Relaxed structures: I4/mmm KrF2(101) on R-3c Al2O3(01-12)

5 cells of KrF2(101) on 3 of Al2O3(01-12), with [13-1] along [20-2-1]; the film is strained by −1.9% and −2.9% in the plane and +3.9% along its normal. The learned potential PET-MAD placed the film on the substrate, for up to three pairs of terminations. DFT then relaxed up to 6 Å on each side of the interface, with the rest of the substrate held and the rest of the film rigid, and the same atoms of each slab alone.

The strained slab of I4/mmm KrF2(101) alone (60 F and 30 Kr atoms), relaxed in r2SCAN+rVV10:
90
Lattice="4.7491 5.1145 0 -9.4981 5.1145 0 0 0 34.56" pbc="T T F"
F -1.063 1.963 7.264
F 2.733 2.981 7.267
F -3.914 5.026 7.257
F -0.13 6.049 7.271
F -2.972 9.126 7.264
Kr -0.671 0.447 8.332
Kr -3.512 3.511 8.322
Kr 0.27 4.531 8.333
Kr -6.364 6.582 8.335
Kr -2.574 7.605 8.326
F -3.116 1.976 9.374
F 0.674 3 9.393
F -5.96 5.048 9.386
F -2.174 6.077 9.389
F -5.018 9.145 9.389
F -5.438 3.005 10.873
F -1.635 4.032 10.879
F 2.167 5.052 10.872
F -8.287 6.075 10.873
F -4.483 7.105 10.882
Kr -1.245 2.516 11.955
Kr 2.561 3.54 11.954
Kr -7.901 4.558 11.953
Kr -4.09 5.591 11.961
Kr -0.301 6.605 11.954
F -0.862 1.002 13.037
F -3.711 4.07 13.037
F 0.088 5.093 13.037
F -6.561 7.139 13.037
F -2.762 8.162 13.037
F -3.093 2.003 14.474
F 0.707 3.026 14.474
F -5.942 5.072 14.474
F -2.143 6.095 14.474
F -4.992 9.163 14.474
Kr 1.082 1.472 15.528
Kr -5.566 3.518 15.528
Kr -1.767 4.541 15.528
Kr 2.032 5.564 15.528
Kr -4.617 7.61 15.528
F -1.389 2.987 16.582
F 2.411 4.01 16.582
F -8.037 5.032 16.582
F -4.238 6.055 16.582
F -0.439 7.078 16.582
F -0.77 0.919 18.018
F -3.619 3.988 18.018
F 0.18 5.011 18.018
F -6.469 7.057 18.018
F -2.669 8.08 18.018
Kr -3.244 2.434 19.072
Kr 0.556 3.457 19.072
Kr -6.093 5.503 19.072
Kr -2.294 6.526 19.072
Kr -5.143 9.595 19.072
F 0.934 1.903 20.126
F -5.715 3.949 20.126
F -1.915 4.972 20.126
F 1.884 5.995 20.126
F -4.765 8.04 20.126
F -1.296 2.904 21.562
F 2.503 3.927 21.562
F -7.945 4.95 21.562
F -4.146 5.973 21.562
F -0.347 6.996 21.562
Kr -0.906 1.45 22.724
Kr -3.755 4.519 22.724
Kr 0.044 5.542 22.724
Kr -6.605 7.588 22.724
Kr -2.806 8.611 22.724
F -3.381 2.992 23.808
F 0.419 4.015 23.808
F 4.218 5.038 23.808
F -6.23 6.061 23.808
F -2.431 7.084 23.808
F 0.98 1.831 25.471
F -5.668 3.877 25.471
F -1.869 4.9 25.471
F 1.93 5.923 25.471
F -4.719 7.969 25.471
Kr -1.469 3.39 26.58
Kr 2.33 4.413 26.58
Kr -8.118 5.436 26.58
Kr -4.319 6.458 26.58
Kr -0.519 7.481 26.58
F -1.09 1.925 27.729
F 2.709 2.947 27.729
F -3.939 4.993 27.729
F -0.14 6.016 27.729
F -2.99 9.085 27.729
